Relaxed structures: Sn2Sb2Te5

In Sn2Sb2Te5, every Sb atom was replaced by Sc or In. Each began in the structure of Sn2Sb2Te5, and the atoms and the lattice relaxed within its symmetry.

Sn2Sb2Te5 (P-3m1), relaxed in rev-vdW-DF2 (VASP):
{"group": "P-3m1", "cell": {"a": 4.398, "c": 17.489}, "sites": [["Sb", "2c", 0, 0, 0.3282], ["Sn", "2d", "1/3", "2/3", 0.1089], ["Te", "1a", 0, 0, 0], ["Te", "2d", "1/3", "2/3", 0.4233], ["Te", "2d", "1/3", "2/3", 0.7841]]}

Sn2Sb2Te5 (P-3m1), relaxed in vdW-DF2 (SIESTA):
{"group": "P-3m1", "cell": {"a": 4.631, "c": 18.316}, "sites": [["Sb", "2c", 0, 0, 0.3291], ["Sn", "2d", "1/3", "2/3", 0.1087], ["Te", "1a", 0, 0, 0], ["Te", "2d", "1/3", "2/3", 0.4209], ["Te", "2d", "1/3", "2/3", 0.7848]]}

Sn2Sc2Te5 (P-3m1), relaxed in rev-vdW-DF2 (VASP):
{"group": "P-3m1", "cell": {"a": 4.28, "c": 17.631}, "sites": [["Sc", "2c", 0, 0, 0.3261], ["Sn", "2d", "1/3", "2/3", 0.1094], ["Te", "1a", 0, 0, 0], ["Te", "2d", "1/3", "2/3", 0.4082], ["Te", "2d", "1/3", "2/3", 0.7782]]}

Sn2Sc2Te5 (P-3m1), relaxed in vdW-DF2 (SIESTA):
{"group": "P-3m1", "cell": {"a": 4.465, "c": 18.387}, "sites": [["Sc", "2c", 0, 0, 0.328], ["Sn", "2d", "1/3", "2/3", 0.1105], ["Te", "1a", 0, 0, 0], ["Te", "2d", "1/3", "2/3", 0.4048], ["Te", "2d", "1/3", "2/3", 0.7752]]}

Sn2In2Te5 (P-3m1), relaxed in rev-vdW-DF2 (VASP) (doubtful: two programs disagree under rev-vdW-DF2):
{"group": "P-3m1", "cell": {"a": 4.383, "c": 17.171}, "sites": [["In", "2c", 0, 0, 0.3329], ["Sn", "2d", "1/3", "2/3", 0.1106], ["Te", "1a", 0, 0, 0], ["Te", "2d", "1/3", "2/3", 0.4183], ["Te", "2d", "1/3", "2/3", 0.7828]]}

Sn2In2Te5 (P-3m1), relaxed in vdW-DF2 (SIESTA):
{"group": "P-3m1", "cell": {"a": 4.638, "c": 17.967}, "sites": [["In", "2c", 0, 0, 0.3364], ["Sn", "2d", "1/3", "2/3", 0.1114], ["Te", "1a", 0, 0, 0], ["Te", "2d", "1/3", "2/3", 0.4198], ["Te", "2d", "1/3", "2/3", 0.7843]]}
